Relaxed structures from a DFT study of the reaction CH3OH* → CH2OH* + H* on Mo(110) precovered with 6.2 Br per nm²

They can include metastable forms and reference structures, such as a clean host or a free molecule. Learned potentials proposed many of the starting structures, and made any amorphous part.

A slab (Br7Mo64), relaxed in rev-vdW-DF2 with the first 32 atoms held:
71
Lattice="10.9074 0 0 -3.6358 10.2836 0 0 0 25" pbc="T T F"
Mo 0 0 6
Mo 2.727 0 6
Mo 5.454 0 6
Mo 8.181 0 6
Mo -0.909 2.571 6
Mo 1.818 2.571 6
Mo 4.545 2.571 6
Mo 7.272 2.571 6
Mo -1.818 5.142 6
Mo 0.909 5.142 6
Mo 3.636 5.142 6
Mo 6.363 5.142 6
Mo -2.727 7.713 6
Mo 0 7.713 6
Mo 2.727 7.713 6
Mo 5.454 7.713 6
Mo 0.909 1.285 8.226
Mo 3.636 1.285 8.226
Mo 6.363 1.285 8.226
Mo 9.089 1.285 8.226
Mo 0 3.856 8.226
Mo 2.727 3.856 8.226
Mo 5.454 3.856 8.226
Mo 8.181 3.856 8.226
Mo -0.909 6.427 8.226
Mo 1.818 6.427 8.226
Mo 4.545 6.427 8.226
Mo 7.272 6.427 8.226
Mo -1.818 8.998 8.226
Mo 0.909 8.998 8.226
Mo 3.636 8.998 8.226
Mo 6.363 8.998 8.226
Mo -3.622 10.275 10.41
Mo 5.439 0.011 10.453
Mo 8.171 0.006 10.48
Mo 1.806 2.572 10.451
Mo 4.542 2.569 10.476
Mo 7.283 2.562 10.453
Mo 9.988 2.578 10.479
Mo 0.908 5.144 10.481
Mo 3.652 5.131 10.451
Mo 6.365 5.144 10.475
Mo 9.073 5.152 10.452
Mo -2.712 7.714 10.471
Mo 0.013 7.703 10.47
Mo 2.724 7.713 10.481
Mo 5.449 7.724 10.451
Mo -0.905 10.269 10.471
Mo 9.176 1.223 12.539
Mo 5.496 3.827 12.546
Mo 3.592 1.296 12.563
Mo -0.048 3.907 12.57
Mo 1.876 6.384 12.571
Mo 7.248 6.465 12.563
Mo -1.89 9.05 12.562
Mo 3.571 9.025 12.57
Mo 0.948 1.292 12.658
Mo 6.36 1.279 12.737
Mo 2.718 3.852 12.74
Mo 8.185 3.862 12.738
Mo -0.903 6.424 12.742
Mo 4.548 6.438 12.738
Mo 0.913 8.995 12.741
Mo 6.37 8.96 12.659
Br 4.677 0.554 14.8
Br 8.054 2.015 14.753
Br 1.039 2.945 14.775
Br 4.376 4.619 14.769
Br 8.308 5.686 14.802
Br 0.764 7.171 14.783
Br 4.844 8.324 14.774
